Relaxed structures from a DFT study of La on Hf's site in a stack of monoclinic HfO2(010) between TiN(001) electrodes

They can include metastable forms and reference structures, such as a clean host or a free molecule. Learned potentials proposed many of the starting structures, and made any amorphous part.

A periodic cell (Hf56N60O112Ti60), relaxed in r2SCAN:
288
Lattice="10.59 0 0 3.6134 10.0883 0 0.1023 0.1834 29.9502" pbc="T T T"
N 9.455 0.159 0.045
Ti 7.42 0.572 0.031
N 5.351 1.006 0.043
Ti 3.333 1.301 0.007
Ti 5.743 3.085 0.027
Ti 1.516 4.027 0.045
Ti 8.063 4.825 0.008
N 12.458 6.071 0.004
Ti 6.313 7.335 0.001
Ti 8.693 9.013 0.007
N 6.617 9.395 -0.003
Ti 4.516 9.764 0.047
Ti 9.739 2.274 0.053
Ti 12.738 8.164 0.143
N 10.753 8.58 0.051
Ti 3.628 3.529 2.038
Ti 9.476 0.185 2.131
N 7.427 0.581 2.117
Ti 5.366 0.985 2.13
N 3.313 1.41 2.064
Ti 1.256 1.828 2.073
N 9.795 2.272 2.1
Ti 7.745 2.692 2.102
N 5.688 3.101 2.085
N 1.571 3.936 2.091
Ti 10.114 4.379 2.086
N 8.054 4.79 2.074
Ti 5.999 5.211 2.08
N 3.941 5.622 2.063
Ti 12.467 6.027 2.122
N 10.418 6.469 2.105
Ti 8.363 6.891 2.095
N 6.317 7.297 2.078
Ti 4.27 7.71 2.068
N 12.784 8.147 2.111
N 8.671 8.983 2.115
Ti 6.629 9.392 2.102
N 4.559 9.819 2.096
Ti 10.709 8.563 2.151
N 9.49 0.146 4.231
Ti 7.442 0.563 4.236
N 5.381 0.982 4.213
Ti 3.322 1.407 4.187
N 1.272 1.823 4.186
Ti 9.806 2.249 4.198
N 7.752 2.669 4.201
Ti 5.692 3.095 4.189
N 3.636 3.503 4.173
Ti 1.582 3.927 4.192
N 10.116 4.351 4.225
Ti 8.068 4.771 4.202
N 6.008 5.186 4.176
Ti 3.952 5.6 4.186
N 12.481 6.027 4.221
N 8.373 6.867 4.221
Ti 6.318 7.282 4.207
N 4.262 7.705 4.181
Ti 12.789 8.134 4.228
Ti 8.687 8.957 4.239
N 6.627 9.386 4.217
Ti 4.566 9.807 4.196
Ti 10.422 6.451 4.254
N 10.735 8.552 4.255
Ti 5.388 0.947 6.294
N 3.334 1.389 6.304
Ti 1.284 1.821 6.285
N 9.821 2.229 6.314
Ti 7.776 2.652 6.294
N 5.701 3.069 6.3
Ti 3.623 3.481 6.284
N 1.59 3.913 6.321
N 8.071 4.75 6.329
Ti 6.02 5.185 6.269
N 3.956 5.589 6.268
Ti 12.484 6.016 6.325
N 6.326 7.269 6.313
Ti 4.27 7.688 6.284
N 12.803 8.115 6.327
N 8.688 8.948 6.341
Ti 6.635 9.37 6.349
N 4.579 9.794 6.296
Ti 9.508 0.129 6.351
N 7.449 0.551 6.359
Ti 10.137 4.33 6.377
N 10.436 6.434 6.358
Ti 8.385 6.845 6.354
Ti 10.737 8.536 6.385
Ti 5.699 3.056 8.277
Ti 3.988 5.562 8.306
N 4.277 7.67 8.347
Ti 4.619 9.782 8.346
Ti 7.407 0.658 8.43
N 5.394 0.976 8.423
Ti 3.35 1.436 8.381
N 1.303 1.81 8.362
Ti 9.854 2.196 8.372
N 7.749 2.646 8.412
N 3.673 3.464 8.428
Ti 1.667 3.871 8.384
Ti 8.008 4.687 8.405
N 6.017 5.126 8.406
Ti 10.425 6.396 8.409
Ti 6.288 7.183 8.367
Ti 12.876 8.08 8.372
Ti 8.659 8.975 8.37
N 9.537 0.11 8.525
N 12.496 6.024 8.538
N 6.645 9.339 8.53
N 10.155 4.291 8.552
N 8.376 6.823 8.554
N 10.718 8.532 8.559
O 3.953 5.565 10.255
O 3.282 1.289 10.443
O 4.608 9.671 10.416
O 7.652 0.427 10.489
O 8.226 4.742 10.467
O 9.944 2.132 10.59
O 1.628 4.12 10.62
O 10.474 6.412 10.648
O 6.334 7.184 10.621
O 12.676 8.129 10.566
Hf 10.123 4.067 10.75
O 8.585 8.713 10.712
Hf 10.642 8.688 10.737
Hf 6.534 9.415 10.716
Hf 9.718 0.159 10.765
Hf 12.776 6.112 11.03
Hf 8.243 6.614 11.117
Hf 3.267 2.851 11.67
Hf 5.247 5.62 11.726
O 5.399 3.538 11.842
O 4.07 7.117 12.424
O 3.395 4.758 12.555
O 7.035 5.674 12.661
O 1.697 2.522 12.845
O 9.719 4.199 12.847
O 11.106 9.039 12.806
O 6.219 9.315 12.828
O 13.772 9.8 12.789
O 4.266 1.578 12.921
O 12.034 6.269 12.992
O 9.095 6.978 12.965
O 7.829 1.745 13.194
Hf 6.087 2.543 13.523
Hf 4.506 8.499 13.735
Hf 10.843 3.014 14.036
Hf 10.759 7.439 13.98
Hf 8.678 0.219 14.169
Hf 8.288 5.34 14.228
Hf 3.677 0.261 14.361
Hf 2.905 5.439 14.361
O 10.489 1.282 14.896
O 6.728 3.931 14.94
O 4.484 6.526 14.916
O 5.461 1.291 14.996
O 12.022 4.083 15.28
O 9.688 6.362 15.322
O 5.782 9.049 15.336
O 13.745 8.957 15.337
O 4.006 4.042 15.418
O 11.131 8.944 15.391
O 8.403 9.038 15.443
O 9.372 3.876 15.481
O 2.661 1.422 15.618
O 7.144 6.386 15.586
O 12.268 6.595 15.553
O 8.054 1.225 15.86
Hf 5.519 5.284 16.279
Hf 0.955 0.28 16.407
Hf 6.286 0.193 16.472
Hf 10.778 5.261 16.581
Hf 7.233 8.032 16.832
Hf 8.113 2.945 16.889
Hf 2.849 3.054 16.864
Hf 12.543 8.136 16.915
O 1.027 2.036 17.456
O 6.336 1.959 17.531
O 5.529 6.97 17.488
O 10.913 6.977 17.672
O 6.903 4.403 17.843
O 4.28 4.391 17.904
O 6.017 9.46 17.931
O 13.968 9.466 17.89
O 1.643 4.424 17.95
O 9.557 4.374 17.987
O 8.681 9.404 17.957
O 11.316 9.448 18.026
O 3.706 1.937 18.309
O 2.928 6.977 18.27
O 8.194 6.954 18.292
O 8.996 1.954 18.389
Hf 5.462 3.013 19.004
Hf 4.633 8.034 18.978
Hf 10.77 2.986 19.058
Hf 9.89 8.025 19.066
Hf 3.71 0.194 19.432
Hf 8.16 5.221 19.437
Hf 2.922 5.266 19.448
Hf 8.989 0.208 19.487
O 10.755 1.241 20.084
O 5.442 1.272 20.136
O 4.626 6.314 20.101
O 9.858 6.293 20.166
O 6.767 3.855 20.422
O 5.902 8.904 20.443
O 1.483 3.859 20.453
O 3.247 8.898 20.538
O 11.183 8.895 20.524
O 9.404 3.824 20.582
O 4.12 3.873 20.582
O 8.541 8.91 20.587
O 2.815 1.247 20.908
O 7.227 6.305 20.877
O 12.566 6.316 20.904
O 8.099 1.243 20.974
Hf 1.078 0.224 21.588
Hf 6.353 0.217 21.63
Hf 5.562 5.232 21.599
Hf 10.847 5.223 21.586
Hf 7.261 7.994 22.015
Hf 12.582 8.021 22.036
Hf 2.866 2.931 22.056
Hf 8.198 2.932 22.132
O 1.115 1.949 22.669
O 5.528 6.961 22.707
O 6.428 1.879 22.83
O 10.899 6.906 22.753
O 13.996 9.462 23.045
O 1.72 4.343 23.09
O 6.915 4.335 23.078
O 4.293 4.353 23.118
O 9.589 4.411 23.05
O 6.073 9.423 23.074
O 8.685 9.415 23.114
O 11.362 9.384 23.125
O 8.209 6.919 23.43
O 9.242 1.894 23.538
O 3.701 1.895 23.602
O 2.911 7.02 23.58
Hf 10.872 3.103 24.216
Hf 9.9 7.962 24.174
Hf 4.665 8.174 24.174
Hf 5.433 2.958 24.28
Hf 8.159 5.197 24.597
Hf 2.993 5.276 24.561
Hf 7.308 10.131 24.649
Hf 12.591 10.152 24.654
O 5.172 1.291 25.524
O 11.855 4.811 25.47
O 4.696 6.591 25.526
O 0.907 1.845 25.605
O 9.367 3.8 25.63
O 6.797 3.942 25.585
O 9.608 6.384 25.566
O 8.523 8.756 25.604
O 11.126 8.917 25.569
O 5.848 9.079 25.614
O 7.928 1.39 25.735
O 4.13 3.99 25.713
O 3.274 8.905 25.689
Hf 9.974 10.175 26.623
Hf 6.044 5.412 26.934
Hf 10.536 4.83 27.066
Hf 7.927 2.847 27.213
Hf 8.509 7.258 27.237
Hf 4.556 8.087 27.23
Hf 1.181 1.781 27.595
O 8.146 5.038 27.724
O 6.444 7.345 27.744
O 3.209 1.756 27.751
Hf 3.737 3.685 27.758
O 4.135 5.869 27.836
O 9.897 2.749 27.861
O 5.862 3.454 27.857
O 1.664 3.977 27.861
O 10.409 6.622 27.915
O 4.522 9.95 27.926
O 7.391 1.029 28.04
O 8.939 9.128 27.985
N 4.316 7.925 29.726
N 1.326 1.994 29.866
N 7.845 2.906 29.874
N 3.727 3.712 29.867
N 10.204 4.583 29.91
N 6.1 5.403 29.929
Ti 4.031 5.903 29.934
Ti 10.542 6.684 29.929
N 8.456 7.089 29.851

A periodic cell (Hf55LaN60O112Ti60), relaxed in HSE06:
288
Lattice="10.59 0 0 3.6134 10.0883 0 0.1023 0.1834 29.9502" pbc="T T T"
N 10.042 4.444 0.027
Ti 3.888 5.794 0.025
Ti 10.367 6.535 0.012
Ti 8.636 9.052 0.032
N 6.56 9.444 0.043
N 9.394 0.201 0.099
Ti 7.35 0.631 0.069
N 5.284 1.049 0.088
Ti 3.281 1.331 0.055
Ti 9.664 2.324 0.11
Ti 5.697 3.142 0.087
Ti 12.043 4.093 0.102
Ti 8.011 4.86 0.062
N 5.937 5.267 0.06
N 12.395 6.118 0.054
Ti 6.259 7.372 0.066
N 10.692 8.62 0.107
Ti 4.453 9.779 0.096
Ti 12.674 8.206 0.211
N 7.354 0.631 2.147
N 3.245 1.461 2.092
Ti 1.195 1.883 2.117
N 9.724 2.325 2.133
Ti 7.669 2.748 2.143
N 5.616 3.154 2.124
Ti 3.557 3.59 2.078
N 1.502 3.986 2.127
Ti 10.052 4.435 2.129
N 7.984 4.841 2.115
Ti 5.929 5.26 2.135
N 3.873 5.674 2.104
N 10.349 6.519 2.138
Ti 8.296 6.946 2.147
N 6.249 7.344 2.123
Ti 4.207 7.758 2.107
N 8.598 9.035 2.142
Ti 6.57 9.437 2.147
N 4.486 9.87 2.128
Ti 9.397 0.238 2.174
Ti 5.288 1.032 2.177
Ti 12.392 6.074 2.168
N 12.71 8.2 2.157
Ti 10.624 8.607 2.191
N 9.405 0.206 4.238
N 5.297 1.043 4.244
Ti 3.237 1.467 4.209
N 1.19 1.88 4.202
Ti 9.721 2.304 4.218
N 7.668 2.728 4.236
Ti 5.614 3.167 4.207
N 3.557 3.559 4.203
Ti 1.499 3.992 4.206
N 10.034 4.408 4.248
Ti 7.982 4.818 4.245
N 5.924 5.24 4.214
Ti 3.874 5.662 4.241
N 8.289 6.924 4.243
Ti 6.224 7.329 4.249
N 4.179 7.762 4.222
N 6.542 9.445 4.237
Ti 4.475 9.853 4.225
Ti 7.368 0.639 4.274
N 12.401 6.087 4.25
Ti 10.338 6.5 4.306
Ti 12.713 8.196 4.255
N 10.649 8.615 4.27
Ti 8.602 9.009 4.266
Ti 9.41 0.195 6.325
Ti 5.29 1.041 6.302
N 3.24 1.449 6.314
Ti 1.206 1.892 6.266
N 9.724 2.296 6.317
Ti 7.647 2.72 6.318
Ti 3.548 3.535 6.312
N 1.502 3.973 6.325
N 7.973 4.808 6.349
Ti 5.915 5.225 6.308
N 3.859 5.654 6.307
Ti 12.379 6.081 6.343
N 6.227 7.323 6.329
Ti 4.172 7.749 6.31
N 12.706 8.188 6.334
N 8.592 9.018 6.349
N 4.487 9.859 6.315
N 7.352 0.622 6.371
N 5.604 3.134 6.365
Ti 10.052 4.402 6.374
N 10.339 6.503 6.357
Ti 8.296 6.902 6.352
Ti 10.624 8.607 6.391
Ti 6.555 9.428 6.352
N 1.205 1.88 8.343
Ti 3.903 5.614 8.327
Ti 7.334 0.745 8.411
N 5.298 1.021 8.422
Ti 3.235 1.48 8.372
Ti 9.772 2.208 8.352
N 7.653 2.715 8.424
Ti 1.562 3.884 8.364
Ti 7.898 4.73 8.398
Ti 10.288 6.488 8.366
Ti 6.189 7.244 8.353
N 4.167 7.748 8.361
Ti 12.799 8.258 8.354
Ti 8.544 9.047 8.358
Ti 4.478 9.887 8.365
N 9.41 0.198 8.491
Ti 5.564 3.147 8.476
N 3.544 3.523 8.454
N 10.066 4.362 8.53
N 5.909 5.202 8.473
N 12.37 6.131 8.522
N 8.283 6.897 8.522
N 6.527 9.376 8.525
N 10.608 8.625 8.558
O 3.75 5.695 10.307
O 3.18 1.235 10.361
O 9.877 2.177 10.443
O 8.169 4.807 10.435
O 4.453 9.832 10.437
O 12.581 8.303 10.534
O 7.552 0.58 10.554
O 1.543 4.178 10.572
O 10.352 6.521 10.601
O 6.283 7.189 10.634
Hf 10.053 4.076 10.742
O 8.487 8.759 10.689
Hf 10.535 8.832 10.726
Hf 6.374 9.407 10.736
O 5.325 3.407 10.841
Hf 12.531 6.252 10.754
Hf 9.6 0.293 11.139
Hf 8.206 6.665 11.155
Hf 3.22 2.838 11.504
Hf 5.308 5.393 11.476
O 7.005 5.428 12.645
O 4.233 1.49 12.705
O 1.606 2.521 12.658
O 4.247 6.696 12.694
O 4.071 4.227 12.788
O 9.686 4.234 12.787
O 12.174 6.16 12.834
O 11.157 9.035 12.76
O 6.304 9.165 12.82
O 8.961 1.515 12.891
O 13.958 9.387 12.857
La 6.343 2.437 13.003
O 9.089 6.987 12.956
Hf 4.719 8.238 13.839
Hf 10.774 2.879 13.914
Hf 10.89 7.347 13.891
Hf 3.151 5.369 14.213
Hf 3.821 0.236 14.279
Hf 8.312 5.309 14.251
Hf 12.645 10.142 14.281
O 5.649 1.124 14.733
O 10.71 1.176 14.965
O 6.924 3.917 15.123
O 1.506 3.962 15.139
O 4.545 6.494 15.123
O 9.815 6.299 15.235
O 11.296 8.837 15.34
O 9.49 3.823 15.409
O 12.39 6.496 15.436
O 3.344 8.861 15.409
O 5.957 8.988 15.356
O 8.524 8.995 15.423
O 4.093 4.053 15.495
O 2.861 1.345 15.62
O 7.215 6.405 15.566
O 8.12 1.238 15.673
Hf 6.398 0.142 16.34
Hf 5.63 5.222 16.335
Hf 1.141 0.196 16.455
Hf 10.921 5.154 16.456
Hf 8.156 2.94 16.785
Hf 2.952 3.003 16.828
Hf 7.356 8.013 16.828
Hf 12.658 7.994 16.893
O 6.404 1.901 17.437
O 1.166 1.959 17.47
O 5.697 6.911 17.574
O 11.029 6.878 17.613
O 6.996 4.325 17.897
O 9.642 4.318 17.909
O 1.731 4.359 17.908
O 3.494 9.377 17.906
O 8.804 9.364 17.922
O 4.381 4.33 17.955
O 6.138 9.408 17.952
O 11.44 9.363 17.953
O 3.816 1.891 18.309
O 9.078 1.889 18.308
O 3.045 6.886 18.268
O 8.33 6.9 18.267
Hf 5.569 2.936 18.98
Hf 10.831 2.937 18.996
Hf 4.729 7.959 18.992
Hf 10.005 7.962 18.993
Hf 3.819 0.156 19.421
Hf 9.076 0.168 19.429
Hf 3.003 5.185 19.442
Hf 8.261 5.176 19.416
O 5.537 1.215 20.123
O 10.815 1.208 20.069
O 9.949 6.249 20.145
O 4.669 6.26 20.146
O 1.548 3.81 20.435
O 6.847 3.798 20.45
O 3.321 8.863 20.539
O 5.981 8.86 20.454
O 11.267 8.857 20.486
O 4.2 3.807 20.596
O 9.477 3.785 20.554
O 8.632 8.859 20.572
O 2.885 1.195 20.908
O 7.292 6.25 20.859
O 12.627 6.259 20.899
O 8.173 1.194 20.959
Hf 1.135 0.187 21.563
Hf 6.438 0.16 21.609
Hf 5.63 5.173 21.593
Hf 10.912 5.181 21.566
Hf 2.915 2.882 22.043
Hf 7.328 7.945 21.984
Hf 12.641 7.976 22.002
Hf 8.243 2.893 22.1
O 1.17 1.898 22.682
O 5.613 6.904 22.72
O 6.485 1.828 22.831
O 10.961 6.862 22.753
O 9.632 4.36 23.034
O 3.46 9.42 23.037
O 1.766 4.286 23.102
O 4.342 4.302 23.129
O 6.962 4.273 23.101
O 11.417 9.329 23.116
O 6.133 9.366 23.069
O 8.745 9.367 23.11
O 8.278 6.879 23.424
O 3.756 1.854 23.609
O 9.282 1.856 23.554
O 2.981 6.979 23.557
Hf 4.712 8.129 24.136
Hf 10.897 3.064 24.208
Hf 9.951 7.921 24.166
Hf 5.479 2.913 24.274
Hf 3.025 5.242 24.548
Hf 8.18 5.173 24.598
Hf 7.362 10.088 24.622
Hf 12.613 10.131 24.644
O 5.203 1.256 25.539
O 11.89 4.828 25.483
O 4.705 6.594 25.544
O 9.382 3.798 25.638
O 6.811 3.916 25.613
O 9.622 6.364 25.595
O 8.567 8.733 25.612
O 11.152 8.901 25.569
O 5.872 9.067 25.614
O 0.919 1.889 25.671
O 4.163 4.001 25.75
O 3.308 8.899 25.671
O 7.971 1.35 25.791
Hf 9.998 10.147 26.641
Hf 6.017 5.419 26.915
Hf 10.536 4.859 27.04
Hf 7.906 2.861 27.234
Hf 8.48 7.256 27.239
Hf 4.59 8.149 27.177
Hf 1.144 1.822 27.661
O 3.168 1.81 27.848
Hf 3.706 3.738 27.802
O 8.102 5.053 27.758
O 6.424 7.347 27.771
O 9.862 2.794 27.912
O 5.825 3.508 27.915
O 1.626 4.018 27.915
O 4.122 5.909 27.882
O 10.358 6.627 27.964
O 8.912 9.132 28.013
O 4.485 9.973 27.968
O 7.323 1.072 28.085
N 4.26 7.968 29.813
N 1.265 2.035 29.923
N 7.787 2.947 29.929
N 3.67 3.767 29.915
N 8.402 7.124 29.917

A periodic cell (Hf55LaN60O112Ti60), relaxed in HSE06:
288
Lattice="10.59 0 0 3.6134 10.0883 0 0.1023 0.1834 29.9502" pbc="T T T"
N 10.03 4.456 0.044
Ti 3.877 5.81 0.031
Ti 10.35 6.545 0.021
Ti 8.625 9.066 0.033
N 9.381 0.214 0.108
Ti 7.342 0.641 0.075
N 5.271 1.06 0.099
Ti 3.267 1.345 0.06
Ti 9.654 2.34 0.12
Ti 5.684 3.159 0.099
Ti 12.036 4.107 0.108
Ti 7.999 4.873 0.068
N 5.926 5.283 0.076
N 12.385 6.131 0.066
Ti 6.25 7.379 0.081
N 10.679 8.635 0.117
N 6.549 9.456 0.058
Ti 4.44 9.789 0.11
Ti 12.664 8.22 0.225
N 3.231 1.478 2.101
Ti 1.18 1.897 2.13
N 9.709 2.34 2.144
N 5.601 3.17 2.133
Ti 3.541 3.609 2.088
N 1.487 4.002 2.134
Ti 10.037 4.451 2.14
N 7.97 4.856 2.125
Ti 5.914 5.274 2.149
N 3.859 5.691 2.122
N 10.336 6.535 2.147
N 6.234 7.361 2.139
Ti 4.19 7.774 2.124
N 4.472 9.885 2.146
Ti 9.386 0.253 2.183
N 7.341 0.647 2.159
Ti 5.275 1.049 2.187
Ti 7.657 2.759 2.158
Ti 12.38 6.091 2.179
Ti 8.284 6.962 2.162
N 12.696 8.216 2.175
Ti 10.611 8.626 2.201
N 8.585 9.05 2.15
Ti 6.554 9.453 2.162
Ti 3.219 1.485 4.228
N 1.172 1.897 4.212
Ti 9.702 2.32 4.229
N 7.647 2.748 4.247
Ti 5.594 3.187 4.211
N 3.541 3.578 4.216
Ti 1.481 4.013 4.222
N 5.906 5.261 4.236
N 4.164 7.781 4.248
Ti 4.462 9.868 4.245
N 9.389 0.223 4.26
Ti 7.349 0.654 4.296
N 5.279 1.062 4.252
N 10.013 4.428 4.252
Ti 7.962 4.841 4.267
Ti 3.86 5.684 4.27
N 12.385 6.108 4.263
Ti 10.319 6.523 4.31
N 8.27 6.945 4.255
Ti 6.207 7.352 4.267
Ti 12.701 8.217 4.274
N 10.633 8.636 4.282
Ti 8.582 9.026 4.281
N 6.526 9.462 4.253
Ti 5.275 1.068 6.313
N 3.218 1.474 6.312
Ti 1.178 1.903 6.271
N 9.699 2.316 6.325
Ti 7.619 2.74 6.327
Ti 3.525 3.564 6.331
N 1.478 3.995 6.317
Ti 5.883 5.248 6.334
N 3.837 5.676 6.336
N 12.694 8.21 6.348
Ti 9.398 0.211 6.362
N 7.336 0.642 6.382
N 5.58 3.159 6.377
Ti 10.028 4.422 6.376
N 7.947 4.835 6.354
Ti 12.365 6.114 6.361
N 10.315 6.524 6.361
Ti 8.269 6.932 6.36
N 6.207 7.348 6.371
Ti 4.158 7.769 6.351
Ti 10.614 8.628 6.399
N 8.574 9.042 6.362
Ti 6.532 9.453 6.364
N 4.474 9.879 6.356
N 1.17 1.911 8.334
Ti 1.482 3.914 8.329
Ti 7.289 0.772 8.413
N 5.277 1.048 8.441
Ti 3.222 1.501 8.353
Ti 9.738 2.226 8.361
N 7.627 2.737 8.433
Ti 7.869 4.763 8.391
Ti 3.881 5.628 8.351
Ti 10.261 6.516 8.368
Ti 6.165 7.306 8.431
N 4.151 7.762 8.441
Ti 12.797 8.289 8.366
Ti 8.511 9.059 8.367
Ti 4.514 9.901 8.439
Ti 5.555 3.161 8.518
N 3.495 3.551 8.477
N 10.014 4.394 8.518
N 5.875 5.237 8.502
N 12.357 6.162 8.529
N 8.267 6.921 8.515
N 9.407 0.215 8.551
N 10.598 8.651 8.564
N 6.538 9.431 8.605
O 3.112 1.482 10.33
O 9.827 2.195 10.437
O 8.088 4.842 10.445
O 3.636 5.381 10.428
O 11.99 4.243 10.486
O 12.577 8.334 10.541
O 4.569 9.929 10.518
O 7.46 0.624 10.612
O 10.333 6.548 10.597
O 6.266 7.166 10.641
O 8.482 8.746 10.638
O 5.369 3.357 10.707
Hf 9.951 4.091 10.737
Hf 12.49 6.302 10.731
Hf 10.523 8.828 10.724
Hf 6.582 9.699 10.951
Hf 9.672 0.265 11.111
Hf 3.123 3.252 11.154
Hf 8.172 6.704 11.185
Hf 5.398 5.373 11.453
O 4.351 0.734 12.375
La 6.301 1.925 12.506
O 1.732 2.681 12.559
O 4.146 4.061 12.739
O 7.013 5.469 12.67
O 4.26 6.579 12.667
O 9.032 1.442 12.822
O 9.692 4.204 12.775
O 12.177 6.129 12.795
O 11.099 9.046 12.75
O 3.336 9.259 12.832
O 6.248 9.014 12.859
O 9.101 6.997 12.954
Hf 10.87 2.863 13.847
Hf 4.698 8.132 13.844
Hf 10.903 7.32 13.882
Hf 3.195 5.245 14.166
Hf 8.313 5.241 14.26
Hf 12.692 10.119 14.26
Hf 7.472 10.174 14.261
O 5.648 1.092 14.627
O 10.799 1.131 14.858
O 1.571 3.921 15.102
O 4.546 6.417 15.103
O 7.004 3.934 15.247
O 9.84 6.236 15.203
O 11.329 8.81 15.312
O 9.575 3.747 15.377
O 12.426 6.449 15.398
O 3.37 8.841 15.407
O 5.973 8.914 15.357
O 8.571 8.93 15.413
O 4.14 3.994 15.486
O 7.232 6.4 15.549
O 2.907 1.287 15.579
O 8.171 1.201 15.666
Hf 6.418 0.153 16.276
Hf 5.663 5.182 16.337
Hf 1.175 0.16 16.419
Hf 10.968 5.109 16.424
Hf 2.991 2.942 16.799
Hf 8.186 2.93 16.753
Hf 7.375 7.974 16.828
Hf 12.676 7.957 16.869
O 1.182 1.927 17.424
O 6.421 1.88 17.402
O 11.048 6.842 17.58
O 5.72 6.88 17.573
O 1.765 4.314 17.882
O 4.409 4.295 17.947
O 7.022 4.29 17.933
O 9.669 4.295 17.881
O 3.518 9.348 17.889
O 8.831 9.346 17.896
O 11.464 9.329 17.932
O 6.157 9.384 17.94
O 3.843 1.859 18.298
O 9.099 1.868 18.309
O 3.063 6.856 18.255
O 8.355 6.874 18.265
Hf 5.603 2.909 18.968
Hf 10.856 2.906 18.966
Hf 4.746 7.937 18.978
Hf 10.034 7.942 18.961
Hf 3.847 0.125 19.404
Hf 9.099 0.143 19.404
Hf 8.291 5.148 19.41
Hf 3.028 5.152 19.421
O 10.85 1.179 20.044
O 5.569 1.186 20.106
O 4.691 6.232 20.134
O 9.983 6.228 20.127
O 1.571 3.784 20.419
O 6.004 8.833 20.443
O 6.872 3.764 20.466
O 9.505 3.76 20.541
O 3.344 8.838 20.526
O 11.289 8.832 20.47
O 4.225 3.778 20.587
O 8.657 8.832 20.559
O 2.914 1.167 20.902
O 7.318 6.22 20.855
O 12.654 6.229 20.892
O 8.204 1.165 20.956
Hf 1.155 0.165 21.546
Hf 10.934 5.16 21.549
Hf 6.463 0.136 21.594
Hf 5.647 5.149 21.581
Hf 2.931 2.86 22.028
Hf 7.348 7.923 21.967
Hf 12.658 7.954 21.983
Hf 8.257 2.874 22.083
O 1.185 1.875 22.672
O 10.977 6.841 22.744
O 5.631 6.883 22.709
O 6.503 1.805 22.826
O 9.645 4.341 23.023
O 3.477 9.402 23.022
O 6.975 4.25 23.103
O 1.78 4.262 23.097
O 4.357 4.282 23.122
O 6.152 9.343 23.059
O 8.764 9.349 23.1
O 11.434 9.305 23.108
O 8.294 6.864 23.419
O 2.998 6.963 23.547
O 3.773 1.837 23.602
O 9.297 1.839 23.554
Hf 4.727 8.11 24.115
Hf 10.907 3.046 24.195
Hf 9.968 7.904 24.156
Hf 5.496 2.896 24.262
Hf 3.035 5.225 24.536
Hf 8.188 5.159 24.59
Hf 7.381 10.073 24.605
Hf 12.62 10.119 24.632
O 5.215 1.243 25.535
O 11.902 4.833 25.48
O 4.715 6.588 25.538
O 9.389 3.791 25.634
O 6.815 3.907 25.615
O 9.629 6.354 25.594
O 8.58 8.722 25.608
O 11.16 8.891 25.565
O 5.88 9.06 25.607
O 0.933 1.898 25.68
O 3.32 8.895 25.657
O 7.984 1.337 25.798
O 4.17 3.997 25.753
Hf 10.007 10.138 26.639
Hf 6.013 5.419 26.907
Hf 10.541 4.865 27.024
Hf 4.606 8.169 27.149
Hf 7.906 2.862 27.231
Hf 8.477 7.255 27.231
Hf 1.138 1.829 27.669
Hf 3.704 3.75 27.804
O 8.094 5.055 27.762
O 6.424 7.347 27.772
O 3.162 1.821 27.867
O 9.857 2.801 27.92
O 5.819 3.52 27.925
O 1.62 4.027 27.923
O 4.122 5.918 27.889
O 10.349 6.625 27.971
O 8.907 9.133 28.015
O 4.479 9.976 27.974
O 7.309 1.082 28.091
N 4.251 7.98 29.843
N 1.255 2.048 29.935
N 7.776 2.96 29.945
N 3.66 3.782 29.923
N 8.39 7.136 29.932
